Relaxed point defects in CuGeAsS (Pmn21)

Each is one defect in a periodic cell, named by the atoms that it adds and removes. Nearby atoms may have rearranged, and its site needn't be the most stable one. Unless it was free, the lattice is the bulk crystal's, which may come from another functional.

Cu in place of one S atom (As12Cu13Ge12S11, charge -1), loosely relaxed in r2SCAN+rVV10:
48
Lattice="3.8321 -7.6195 5.4358 3.8321 -7.6195 -5.4358 7.6642 7.6195 0" pbc="T T T"
As 9.486 -2.685 -4.216
S 5.651 -6.75 -3.999
S 9.599 0.891 -4.039
Ge 9.583 -4.754 -2.959
Ge 5.719 -4.766 -2.915
Ge 9.593 2.811 -2.899
Cu 6.041 -0.87 -2.813
Cu 5.702 -8.541 -2.577
Cu 9.54 -0.912 -2.629
Cu 3.854 -0.38 -1.629
S 7.675 -8.552 -1.408
S 11.526 -8.321 -1.379
As 7.667 -4.943 -1.42
As 11.517 -4.889 -1.446
As 3.818 -4.8 -1.372
S 11.457 -0.905 -1.369
As 7.648 2.67 -1.403
S 7.677 -0.912 -1.302
Ge 3.845 -2.458 -0.455
Ge 7.69 -10.449 -0.233
Ge 7.636 -2.85 -0.157
Ge 11.454 -2.801 -0.191
Ge 7.648 4.787 -0.167
Cu 3.776 -6.704 0.008
Cu 7.624 -14.361 0.114
Cu 7.679 -6.801 0.072
Cu 11.591 -6.652 0.102
Cu 7.716 0.876 0.14
Cu 3.816 0.868 0.552
As 9.641 -10.342 1.219
S 5.715 -6.794 1.193
S 9.645 -6.748 1.22
As 1.974 -2.659 1.24
As 5.766 -10.342 1.291
As 5.694 -2.725 1.301
As 9.542 -2.737 1.395
S 5.832 0.877 1.386
S 9.631 0.896 1.352
Ge 5.783 -4.933 2.445
Ge 9.623 2.854 2.448
Ge 9.528 -4.942 2.533
Cu 5.497 -8.471 2.655
Cu 5.783 -0.906 2.83
Cu 9.582 -0.84 2.839
As 7.625 -5.551 3.966
As 3.851 -4.962 3.998
S 11.511 -0.9 4.103
Ge 7.644 -2.867 4.87

Cu in place of one S atom (As12Cu13Ge12S11, charge -3), loosely relaxed in r2SCAN+rVV10:
48
Lattice="3.8321 -7.6195 5.4358 3.8321 -7.6195 -5.4358 7.6642 7.6195 0" pbc="T T T"
S 5.785 -6.829 -4.131
As 9.594 -2.771 -4.124
S 9.588 0.829 -4.04
Ge 9.539 -4.943 -2.976
Ge 5.676 -4.926 -2.885
Ge 9.639 2.757 -2.864
Cu 5.772 -8.705 -2.754
Cu 9.691 -0.958 -2.592
Cu 5.859 -1.073 -2.462
S 7.689 -8.605 -1.352
S 11.448 -8.483 -1.38
As 7.641 -5.025 -1.395
As 11.439 -5.028 -1.408
S 11.618 -0.829 -1.383
As 7.671 2.633 -1.389
As 3.81 -4.592 -1.292
S 7.815 -0.993 -1.314
Ge 3.898 -1.773 -1.094
Ge 11.495 -10.473 -0.287
Ge 11.46 -2.804 -0.269
Ge 7.67 -10.502 -0.175
Ge 7.532 -2.894 -0.135
Ge 7.762 4.749 -0.116
Cu 3.795 -6.634 0.049
Cu 3.819 0.584 0.001
Cu 7.654 -14.421 0.139
Cu 11.53 -6.792 0.136
Cu 7.636 -6.867 0.175
Cu 7.667 0.802 0.152
As 2.256 -2.788 1.016
As 5.408 -2.774 1.07
As 5.715 -10.368 1.344
As 9.618 -10.398 1.341
As 9.536 -2.748 1.306
S 5.722 0.706 1.301
S 5.701 -6.832 1.428
S 9.625 -6.836 1.386
S 9.607 0.881 1.366
Ge 9.62 -4.873 2.514
Ge 5.795 -4.766 2.476
Ge 9.524 2.893 2.459
Cu 5.742 -1.098 2.728
Cu 9.493 -0.903 2.785
Cu 7.644 -7.406 2.878
Cu 5.635 -8.707 2.99
As 3.813 -4.983 4.019
As 7.743 -5.155 4.056
S 11.374 -0.969 4.117

Cu in place of one S atom (As12Cu13Ge12S11, charge -2, atomic moments summing to 0.6 μB), loosely relaxed in r2SCAN+rVV10:
48
Lattice="3.8321 -7.6195 5.4358 3.8321 -7.6195 -5.4358 7.6642 7.6195 0" pbc="T T T"
As 9.475 -2.676 -4.21
S 9.592 0.877 -4.061
S 5.648 -6.776 -4.016
Ge 5.721 -4.785 -2.924
Ge 9.597 -4.734 -2.935
Ge 9.604 2.799 -2.924
Cu 6.061 -0.872 -2.819
Cu 5.718 -8.571 -2.594
Cu 9.583 -0.904 -2.619
Cu 3.896 -0.341 -1.645
S 7.681 -8.548 -1.397
S 11.478 -8.334 -1.374
As 7.658 -4.935 -1.414
As 11.542 -4.859 -1.447
As 3.816 -4.804 -1.384
As 7.67 2.676 -1.412
S 7.709 -0.908 -1.315
S 11.492 -0.878 -1.348
Ge 3.741 -2.41 -0.626
Ge 7.672 -10.458 -0.237
Ge 11.422 -2.787 -0.18
Ge 7.627 4.796 -0.175
Ge 7.542 -2.829 -0.144
Cu 7.622 -14.369 0.08
Cu 7.649 -6.792 0.088
Cu 3.813 -6.678 0.06
Cu 11.568 -6.638 0.083
Cu 7.726 0.881 0.123
Cu 3.856 0.793 0.659
As 9.629 -10.35 1.222
S 9.634 -6.737 1.226
As 1.977 -2.659 1.19
As 5.525 -2.724 1.207
As 5.744 -10.335 1.292
S 5.727 -6.795 1.28
As 9.482 -2.75 1.393
S 5.887 0.894 1.434
S 9.634 0.906 1.36
Ge 9.658 2.873 2.444
Ge 5.924 -4.873 2.485
Ge 9.523 -4.947 2.573
Cu 5.58 -8.512 2.728
Cu 5.768 -0.954 2.774
Cu 9.519 -0.849 2.822
As 3.895 -4.952 3.976
As 7.717 -5.62 4.073
S 11.468 -0.912 4.064
Ge 7.628 -2.887 4.86

Cu in place of one S atom (As12Cu13Ge12S11, charge -4, atomic moments summing to 0.7 μB), loosely relaxed in r2SCAN+rVV10:
48
Lattice="3.8321 -7.6195 5.4358 3.8321 -7.6195 -5.4358 7.6642 7.6195 0" pbc="T T T"
S 5.717 -6.829 -4.087
As 9.604 -2.77 -4.113
S 9.599 0.827 -3.979
Ge 5.718 -4.848 -2.977
Ge 9.573 -4.89 -2.896
Ge 9.627 2.774 -2.849
Cu 5.753 -8.702 -2.739
Cu 5.896 -1.191 -2.601
Cu 9.667 -0.985 -2.544
S 7.668 -8.602 -1.354
S 11.451 -8.268 -1.368
As 7.626 -4.997 -1.398
As 3.868 -4.549 -1.372
As 7.663 2.677 -1.361
As 11.432 -5.035 -1.301
S 7.757 -0.998 -1.295
S 11.607 -0.864 -1.344
Ge 3.899 -1.789 -1.152
Ge 7.725 -10.519 -0.198
Ge 11.383 -2.829 -0.223
Ge 7.544 -2.891 -0.085
Ge 7.81 4.788 -0.055
Cu 3.776 -6.585 -0.025
Cu 7.615 -14.381 0.111
Cu 7.595 -6.859 0.144
Cu 7.673 0.823 0.14
Cu 3.814 0.352 0.213
Cu 11.5 -6.77 0.3
As 2.361 -2.696 0.966
As 9.816 -10.448 1.108
As 5.46 -2.788 1.182
As 5.713 -10.42 1.271
S 5.749 0.782 1.349
S 9.619 0.929 1.342
S 9.549 -6.864 1.429
S 5.661 -6.844 1.364
As 9.493 -2.735 1.425
Ge 9.47 2.971 2.429
Ge 5.779 -4.85 2.523
Ge 9.507 -4.917 2.625
Cu 5.561 -8.697 2.827
Cu 7.682 -7.533 2.825
Cu 5.756 -1.035 2.776
Cu 9.512 -0.782 2.82
As 3.759 -4.971 3.983
As 7.608 -5.466 4.102
S 11.411 -0.952 4.118
Ge 7.903 -2.847 4.795

Cu in place of one As atom (As11Cu13Ge12S12, charge -2), loosely relaxed in r2SCAN+rVV10:
48
Lattice="3.8321 -7.6195 5.4358 3.8321 -7.6195 -5.4358 7.6642 7.6195 0" pbc="T T T"
S 5.799 -6.751 -4.2
As 9.607 -2.669 -4.188
Ge 9.597 -4.777 -2.978
Ge 5.609 -4.941 -2.855
Ge 9.734 2.641 -2.894
Cu 9.592 -0.838 -2.665
Cu 5.721 -8.402 -2.613
Cu 5.74 -0.897 -2.611
As 7.689 -4.921 -1.485
As 7.657 2.694 -1.526
S 7.655 -8.513 -1.367
Cu 3.826 -4.975 -1.432
As 11.491 -4.886 -1.445
S 3.848 -1.011 -1.365
S 7.699 -0.88 -1.394
S 11.496 -0.75 -1.356
Ge 7.63 -2.811 -0.254
Ge 7.698 4.8 -0.285
Ge 7.666 -10.422 -0.18
Ge 11.474 -10.438 -0.226
Ge 3.824 -3.033 -0.241
Ge 11.515 -2.745 -0.242
Cu 11.406 -6.738 0.019
Cu 3.874 0.816 0.049
Cu 7.616 0.921 0.039
Cu 7.647 -14.407 0.09
Cu 7.693 -6.708 0.066
Cu 3.816 -6.893 0.362
S 13.342 -6.783 1.205
As 5.737 -10.386 1.328
As 9.592 -10.385 1.345
S 9.578 -6.756 1.348
S 5.796 -6.657 1.312
As 9.564 -2.665 1.256
As 1.908 -2.604 1.308
As 5.731 -2.612 1.311
S 5.762 0.904 1.336
S 9.52 0.978 1.325
Ge 9.565 -4.801 2.453
Ge 5.756 -4.732 2.494
Ge 9.586 2.901 2.493
Cu 5.805 -8.467 2.747
Cu 9.59 -0.842 2.774
Cu 5.734 -0.812 2.852
As 3.828 -4.926 4.02
As 7.66 -4.945 3.998
S 7.679 -0.915 4.027
S 11.533 -0.891 3.994

Cu in place of one As atom (As11Cu13Ge12S12, charge -4), loosely relaxed in r2SCAN+rVV10:
48
Lattice="3.8321 -7.6195 5.4358 3.8321 -7.6195 -5.4358 7.6642 7.6195 0" pbc="T T T"
S 5.846 -6.69 -4.234
As 9.614 -2.675 -4.089
Ge 9.738 2.827 -3.027
Ge 5.593 -4.864 -2.872
Ge 9.632 -4.859 -2.923
Cu 5.611 -8.374 -2.644
Cu 5.718 -0.926 -2.578
Cu 9.676 -0.78 -2.569
S 3.856 -7.427 -1.493
Cu 3.785 -5.149 -1.497
As 7.658 -4.93 -1.484
As 7.712 2.697 -1.533
S 7.637 -8.504 -1.407
S 7.702 -0.922 -1.386
As 11.435 -4.975 -1.329
S 3.831 -1.175 -1.328
Ge 11.44 -2.404 -0.839
Ge 11.501 -10.469 -0.198
Ge 7.608 -10.389 -0.173
Ge 3.784 -3.238 -0.228
Ge 7.681 -2.841 -0.198
Ge 7.684 4.77 -0.221
Cu 11.394 -6.87 0.049
Cu 3.909 0.7 0
Cu 7.685 0.906 0.036
Cu 7.645 -14.385 0.123
Cu 7.669 -6.721 0.069
Cu 3.895 -6.654 0.561
As 5.551 -10.311 1.114
S 13.318 -6.756 1.221
As 9.703 -2.693 1.151
As 9.592 -10.36 1.304
As 5.72 -2.712 1.291
S 5.79 0.866 1.299
S 9.559 -6.776 1.38
As 1.895 -2.679 1.371
S 9.537 0.91 1.412
S 5.882 -6.72 1.493
Ge 9.605 -4.77 2.429
Ge 5.797 -4.765 2.579
Ge 9.485 2.808 2.598
Cu 5.77 -8.631 2.792
Cu 9.608 -0.967 2.775
Cu 5.721 -0.876 2.796
As 7.736 -4.99 4.033
As 3.81 -4.91 4.048
S 7.677 -0.976 4.007
S 11.526 -0.919 4.068

Cu in place of one Ge atom (As12Cu13Ge11S12, charge -3), relaxed in r2SCAN+rVV10:
48
Lattice="3.8321 -7.6195 5.4358 3.8321 -7.6195 -5.4358 7.6642 7.6195 0" pbc="T T T"
As 9.562 -2.699 -4.169
S 5.767 -6.771 -4.13
S 9.577 0.863 -4.116
Ge 5.66 -4.88 -2.92
Ge 9.562 -4.82 -2.948
Ge 9.661 2.773 -2.929
Cu 5.73 -8.553 -2.665
Cu 9.593 -0.889 -2.62
Cu 5.748 -0.848 -2.623
S 7.67 -8.514 -1.374
S 11.529 -8.498 -1.363
As 7.63 -4.921 -1.428
As 11.501 -4.949 -1.444
As 3.817 -4.838 -1.361
S 3.847 -0.854 -1.44
S 7.685 -0.911 -1.37
S 11.52 -0.896 -1.376
As 7.681 2.696 -1.438
Ge 11.467 -10.448 -0.252
Cu 3.858 -2.769 -0.301
Ge 7.662 -10.433 -0.219
Ge 7.595 -2.809 -0.157
Ge 11.51 -2.825 -0.244
Ge 7.721 4.814 -0.18
Cu 7.653 -14.361 0.082
Cu 3.785 -6.73 0.06
Cu 7.628 -6.735 0.106
Cu 11.484 -6.737 0.103
Cu 3.835 0.805 0.087
Cu 7.632 0.879 0.097
As 2.047 -2.681 1.186
As 5.637 -2.671 1.242
As 5.739 -10.309 1.31
As 9.573 -10.331 1.321
S 5.711 -6.686 1.313
S 9.584 -6.717 1.313
As 9.591 -2.687 1.282
S 9.571 0.901 1.342
S 5.745 0.867 1.361
Ge 5.788 -4.744 2.446
Ge 9.575 2.885 2.419
Ge 9.595 -4.814 2.485
Cu 5.77 -8.437 2.799
Cu 5.768 -0.919 2.823
Cu 9.59 -0.865 2.808
As 7.676 -4.982 4.028
As 3.833 -4.921 3.972
S 11.52 -0.907 4.047

Cu in place of one Ge atom (As12Cu13Ge11S12, charge -2, atomic moments summing to 0.8 μB), relaxed in r2SCAN+rVV10:
48
Lattice="3.8321 -7.6195 5.4358 3.8321 -7.6195 -5.4358 7.6642 7.6195 0" pbc="T T T"
As 9.564 -2.694 -4.167
S 5.763 -6.763 -4.115
S 9.581 0.882 -4.099
Ge 9.552 -4.817 -2.957
Ge 5.659 -4.862 -2.914
Ge 9.646 2.794 -2.906
Cu 5.732 -8.557 -2.667
Cu 9.587 -0.884 -2.624
Cu 5.746 -0.84 -2.622
S 7.67 -8.517 -1.379
As 11.489 -4.952 -1.45
As 7.631 -4.927 -1.428
S 7.681 -0.908 -1.374
S 11.517 -0.905 -1.387
S 3.856 -0.848 -1.43
As 7.669 2.694 -1.427
As 3.823 -4.851 -1.342
Cu 3.859 -2.756 -0.319
Ge 7.665 -10.438 -0.224
Ge 11.472 -10.443 -0.25
Ge 7.606 -2.811 -0.168
Ge 11.5 -2.825 -0.241
Ge 7.715 4.81 -0.178
Cu 7.654 -14.369 0.098
Cu 3.794 -6.753 0.057
Cu 7.634 -6.742 0.105
Cu 11.5 -6.748 0.092
Cu 3.818 0.822 0.088
Cu 7.638 0.869 0.103
As 2.047 -2.686 1.184
As 5.642 -2.68 1.23
As 5.744 -10.31 1.305
As 9.577 -10.321 1.315
S 5.721 -6.705 1.318
S 9.596 -6.715 1.309
As 9.59 -2.678 1.29
S 5.74 0.86 1.346
S 9.579 0.897 1.337
Ge 5.77 -4.755 2.445
Ge 9.564 2.882 2.42
Ge 9.59 -4.81 2.479
Cu 5.775 -8.441 2.81
Cu 5.768 -0.919 2.819
Cu 9.608 -0.852 2.818
As 7.668 -4.965 4.016
As 3.822 -4.933 3.977
S 7.699 -0.883 4.053
S 11.53 -0.903 4.058

Ge in place of one S atom (As12Cu12Ge13S11, charge -2), relaxed in r2SCAN+rVV10:
48
Lattice="3.8321 -7.6195 5.4358 3.8321 -7.6195 -5.4358 7.6642 7.6195 0" pbc="T T T"
As 9.578 -2.702 -4.156
S 5.74 -6.713 -4.103
S 9.599 0.889 -4.081
Ge 5.695 -4.809 -2.918
Ge 9.599 -4.815 -2.932
Ge 9.616 2.821 -2.94
Cu 5.774 -8.503 -2.669
Cu 5.943 -0.829 -2.676
Cu 9.668 -0.884 -2.63
Ge 3.874 -0.643 -1.627
S 7.678 -8.512 -1.376
S 11.483 -8.532 -1.355
As 3.796 -4.974 -1.364
As 11.506 -4.985 -1.405
As 7.645 -4.924 -1.43
S 7.791 -0.885 -1.363
S 11.569 -0.925 -1.372
As 7.667 2.695 -1.439
Ge 3.82 -2.667 -0.472
Ge 11.504 -10.514 -0.281
Ge 7.667 -10.417 -0.204
Ge 11.48 -2.859 -0.232
Ge 7.602 -2.802 -0.206
Ge 7.681 4.823 -0.22
Cu 7.644 -14.358 0.092
Cu 3.746 -6.823 0.125
Cu 11.524 -6.792 0.123
Cu 7.623 -6.749 0.096
Cu 7.631 0.885 0.1
Cu 3.833 0.81 0.236
As 1.982 -2.681 1.222
As 5.722 -10.273 1.311
As 9.616 -10.292 1.303
S 5.692 -6.707 1.274
S 9.603 -6.72 1.26
As 5.64 -2.694 1.255
As 9.546 -2.698 1.297
S 5.769 0.878 1.377
S 9.541 0.902 1.361
Ge 5.807 -4.805 2.467
Ge 9.586 -4.843 2.472
Ge 9.577 2.857 2.475
Cu 5.613 -8.437 2.764
Cu 5.759 -0.908 2.811
Cu 9.517 -0.866 2.801
As 7.71 -5.083 4.047
As 3.85 -4.918 3.998
S 11.426 -0.881 4.044

Ge in place of one S atom (As12Cu12Ge13S11, charge -1, atomic moments summing to 0.7 μB), loosely relaxed in r2SCAN+rVV10:
48
Lattice="3.8321 -7.6195 5.4358 3.8321 -7.6195 -5.4358 7.6642 7.6195 0" pbc="T T T"
As 9.576 -2.699 -4.156
S 5.736 -6.709 -4.092
S 9.595 0.879 -4.088
Ge 9.574 -4.826 -2.961
Ge 5.694 -4.798 -2.925
Ge 9.604 2.793 -2.931
Cu 5.765 -8.498 -2.661
Cu 5.914 -0.826 -2.671
Cu 9.65 -0.883 -2.624
Ge 3.878 -0.671 -1.601
S 7.676 -8.511 -1.38
S 11.495 -8.522 -1.378
As 3.801 -4.986 -1.373
As 11.486 -4.984 -1.416
As 7.641 -4.933 -1.438
S 7.771 -0.882 -1.369
S 11.556 -0.918 -1.374
As 7.656 2.678 -1.431
Ge 3.846 -2.724 -0.408
Ge 11.5 -10.475 -0.27
Ge 7.677 -10.416 -0.211
Ge 7.646 -2.808 -0.226
Ge 11.488 -2.841 -0.236
Ge 7.682 4.805 -0.214
Cu 7.65 -14.37 0.11
Cu 3.775 -6.818 0.13
Cu 11.532 -6.791 0.106
Cu 7.638 -6.747 0.093
Cu 7.646 0.872 0.119
Cu 3.798 0.896 0.196
As 1.971 -2.69 1.246
As 5.742 -10.302 1.32
As 9.611 -10.283 1.302
S 5.724 -6.715 1.293
S 9.614 -6.714 1.254
As 5.706 -2.696 1.264
As 9.571 -2.69 1.296
S 5.741 0.855 1.332
S 9.559 0.901 1.357
Ge 5.757 -4.81 2.474
Ge 9.594 -4.836 2.456
Ge 9.567 2.845 2.481
Cu 5.589 -8.446 2.766
Cu 5.753 -0.897 2.812
Cu 9.538 -0.859 2.8
As 7.688 -5 4.001
As 3.826 -4.931 4.021
S 11.432 -0.887 4.068

Ge in place of one Cu atom (As12Cu11Ge13S12, charge +3), loosely relaxed in r2SCAN+rVV10:
48
Lattice="3.8321 -7.6195 5.4358 3.8321 -7.6195 -5.4358 7.6642 7.6195 0" pbc="T T T"
S 5.764 -6.74 -4.118
As 9.548 -2.68 -4.137
S 9.541 0.87 -4.077
Ge 9.557 -4.822 -2.96
Ge 5.733 -4.721 -2.941
Ge 9.601 2.877 -2.914
Cu 5.742 -8.5 -2.622
Cu 9.585 -0.865 -2.592
Cu 5.751 -0.827 -2.579
S 7.691 -8.497 -1.436
As 3.839 -4.98 -1.406
As 7.648 -4.963 -1.428
As 11.461 -4.972 -1.417
S 3.834 -0.92 -1.399
S 7.677 -0.878 -1.383
S 11.516 -0.897 -1.385
As 7.66 2.654 -1.422
Ge 11.494 -10.436 -0.273
Ge 11.461 -2.824 -0.263
Ge 7.653 -10.324 -0.174
Ge 3.845 -2.829 -0.239
Ge 7.666 -2.808 -0.245
Ge 7.648 4.752 -0.17
Ge 7.651 -14.327 0.061
Cu 3.823 -6.795 0.126
Cu 7.685 -6.79 0.107
Cu 11.484 -6.806 0.095
Cu 3.822 0.817 0.081
Cu 7.631 0.842 0.127
As 5.694 -10.276 1.285
As 9.6 -10.232 1.289
S 5.765 -6.744 1.295
S 9.606 -6.748 1.331
As 1.93 -2.692 1.288
As 5.754 -2.655 1.291
As 9.579 -2.683 1.291
S 5.72 0.892 1.312
S 9.583 0.88 1.306
Ge 5.858 -4.828 2.406
Ge 9.498 2.776 2.447
Ge 9.601 -4.823 2.456
Cu 5.769 -8.444 2.79
Cu 5.78 -0.827 2.807
Cu 9.597 -0.833 2.794
As 3.844 -4.792 3.907
As 7.69 -4.966 4.002
S 7.703 -0.9 4.026
S 11.532 -0.869 4.041

Ge in place of one Cu atom (As12Cu11Ge13S12, charge +1), relaxed in r2SCAN+rVV10:
48
Lattice="3.8321 -7.6195 5.4358 3.8321 -7.6195 -5.4358 7.6642 7.6195 0" pbc="T T T"
As 9.582 -2.672 -4.174
S 5.928 -6.592 -3.954
Ge 9.574 -4.793 -2.951
Ge 5.782 -4.65 -2.882
Ge 9.576 2.895 -2.913
Cu 5.741 -8.43 -2.583
Cu 9.564 -0.85 -2.637
Cu 5.741 -0.783 -2.604
S 7.683 -8.571 -1.408
S 11.491 -8.464 -1.363
As 7.664 -4.956 -1.398
As 3.836 -4.892 -1.404
As 11.482 -4.903 -1.415
S 7.669 -0.951 -1.396
S 3.853 -0.846 -1.35
S 11.485 -0.847 -1.392
As 7.653 2.541 -1.439
Ge 11.49 -10.403 -0.251
Ge 7.648 4.658 -0.271
Ge 7.686 -10.471 -0.226
Ge 3.823 -2.769 -0.208
Ge 7.668 -2.85 -0.226
Ge 11.484 -2.762 -0.239
Ge 7.759 -14.777 0.131
Cu 7.644 -6.814 0.076
Cu 3.836 -6.726 0.096
Cu 11.437 -6.715 0.103
Cu 7.657 0.765 0.128
Cu 3.875 0.916 0.106
As 5.771 -10.266 1.251
As 9.589 -10.209 1.286
S 5.76 -6.747 1.31
S 9.551 -6.697 1.318
As 5.748 -2.665 1.31
As 1.878 -2.616 1.282
As 9.559 -2.643 1.276
S 5.779 0.904 1.343
S 9.592 0.945 1.295
S 13.314 -6.663 1.388
Ge 5.788 -4.832 2.444
Ge 9.595 -4.78 2.458
Ge 9.553 2.838 2.472
Cu 9.435 -0.777 2.736
Cu 5.826 -8.454 2.816
Cu 5.755 -0.831 2.82
S 11.452 -1.309 3.651
As 3.844 -4.969 3.968
As 7.677 -4.915 3.999

Ge in place of one Cu atom (As12Cu11Ge13S12, charge +2, atomic moments summing to 0.8 μB), relaxed in r2SCAN+rVV10:
48
Lattice="3.8321 -7.6195 5.4358 3.8321 -7.6195 -5.4358 7.6642 7.6195 0" pbc="T T T"
As 9.559 -2.667 -4.145
S 5.891 -6.695 -4.048
S 9.415 0.905 -4.011
Ge 9.569 -4.807 -2.963
Ge 5.762 -4.72 -2.929
Ge 9.582 2.883 -2.912
Cu 5.753 -8.478 -2.608
Cu 9.579 -0.864 -2.586
Cu 5.752 -0.819 -2.6
S 7.695 -8.509 -1.413
As 3.839 -4.951 -1.413
As 7.66 -4.952 -1.416
As 11.474 -4.941 -1.428
S 3.845 -0.896 -1.394
S 7.67 -0.912 -1.379
S 11.514 -0.879 -1.391
As 7.655 2.619 -1.422
Ge 11.494 -10.421 -0.261
Ge 11.476 -2.803 -0.259
Ge 7.674 -10.381 -0.212
Ge 3.84 -2.809 -0.237
Ge 7.665 -2.821 -0.231
Ge 7.643 4.716 -0.203
Ge 7.649 -14.485 0.115
Cu 3.819 -6.771 0.112
Cu 7.641 -6.779 0.103
Cu 11.428 -6.767 0.082
Cu 7.66 0.813 0.125
Cu 3.882 0.851 0.074
As 5.731 -10.277 1.261
As 9.597 -10.239 1.286
S 5.745 -6.736 1.309
S 9.558 -6.732 1.325
As 1.912 -2.661 1.276
As 5.751 -2.652 1.294
As 9.578 -2.679 1.282
S 5.766 0.898 1.324
S 9.591 0.902 1.315
Ge 5.825 -4.813 2.421
Ge 9.528 2.813 2.45
Ge 9.595 -4.813 2.457
Cu 5.791 -8.458 2.782
Cu 5.771 -0.827 2.814
Cu 9.555 -0.838 2.771
As 3.846 -4.843 3.914
S 11.514 -1.041 3.91
As 7.684 -4.941 3.999
S 7.692 -0.881 4.038

One interstitial Cu atom (As24Cu25Ge24S24, charge +1), relaxed in r2SCAN+rVV10:
97
Lattice="0 7.6195 -10.8715 0 -7.6195 -10.8715 -11.4963 7.6195 0" pbc="T T T"
S -1.909 0.863 -20.407
Ge -5.753 2.788 -19.274
Ge -1.909 2.788 -19.271
Cu -9.583 6.754 -18.924
As -3.833 2.609 -17.765
S -0.002 -0.877 -17.691
As -7.658 2.669 -17.728
As -0.007 2.672 -17.724
S -7.66 6.748 -17.702
Ge -7.683 4.828 -16.566
Ge -3.831 4.754 -16.608
Ge -11.494 4.82 -16.549
Cu -3.835 0.831 -16.201
Cu -0.003 0.854 -16.21
Cu -7.669 8.467 -16.218
As -1.912 -2.672 -15.018
S -5.75 0.875 -14.971
S -1.915 0.876 -14.971
As -9.584 4.946 -15.016
As -5.744 4.913 -15.039
As -1.922 4.917 -15.038
S -9.577 8.487 -14.977
S -5.751 8.495 -14.962
Cu -3.844 6.61 -14.606
Ge -9.58 2.796 -13.838
Ge -5.747 2.784 -13.81
Ge -1.913 2.786 -13.813
Ge -9.576 10.414 -13.841
Cu -5.747 -0.862 -13.495
Cu -1.921 -0.86 -13.496
Cu -9.612 6.758 -13.499
Cu -5.907 6.753 -13.411
Cu -1.774 6.76 -13.411
S -3.833 -0.887 -12.255
As -3.83 2.648 -12.289
As -11.489 2.672 -12.294
As -7.674 2.654 -12.296
As -11.485 10.278 -12.298
As -7.672 10.292 -12.296
S -7.653 -0.887 -12.25
S -0.014 -0.885 -12.247
S -7.744 6.727 -12.201
S -3.833 6.741 -12.203
Ge -3.834 -2.803 -11.105
Ge -0.003 -2.806 -11.104
Ge -7.677 4.783 -11.085
Ge -3.832 4.778 -11.088
Ge -11.487 12.408 -11.088
Ge -7.664 12.431 -11.106
Cu -7.674 0.845 -10.77
Cu -3.836 0.838 -10.766
Cu -11.492 0.879 -10.754
Cu -0.002 0.851 -10.77
Cu -7.678 8.493 -10.759
Cu -3.833 8.515 -10.746
As -5.749 -2.686 -9.578
As -1.919 -2.686 -9.579
As -9.59 4.933 -9.564
As -5.752 4.935 -9.571
As -1.915 4.934 -9.569
As -9.573 12.551 -9.566
S -9.576 0.873 -9.524
S -5.751 0.876 -9.542
S -1.915 0.873 -9.541
S -9.586 8.491 -9.529
S -5.758 8.484 -9.54
Ge -9.583 2.792 -8.377
Ge -5.754 2.791 -8.389
Ge -1.909 2.789 -8.39
Ge -9.579 10.409 -8.379
Cu -5.753 -0.857 -8.075
Cu -1.911 -0.86 -8.071
Cu -9.58 6.756 -8.053
Cu -5.75 6.753 -8.054
Cu -1.917 6.751 -8.05
S -3.832 -0.909 -6.852
As -7.661 2.673 -6.852
As -3.832 2.687 -6.875
As -0.005 2.67 -6.852
S -0.004 -0.871 -6.828
S -7.664 6.742 -6.821
S -3.834 6.724 -6.82
Ge -11.48 4.832 -5.69
Ge -7.669 4.822 -5.676
Ge -3.833 4.812 -5.664
Cu -3.831 0.85 -5.393
Cu 0 0.848 -5.344
Cu -7.669 8.472 -5.338
S -1.908 0.879 -4.087
As -9.579 4.947 -4.143
As -5.753 4.945 -4.145
S -9.583 8.489 -4.103
Ge -5.75 2.813 -2.942
Ge -1.911 2.817 -2.941
Cu -9.553 6.758 -2.625
As -3.832 2.675 -1.422
S -11.425 6.732 -1.332
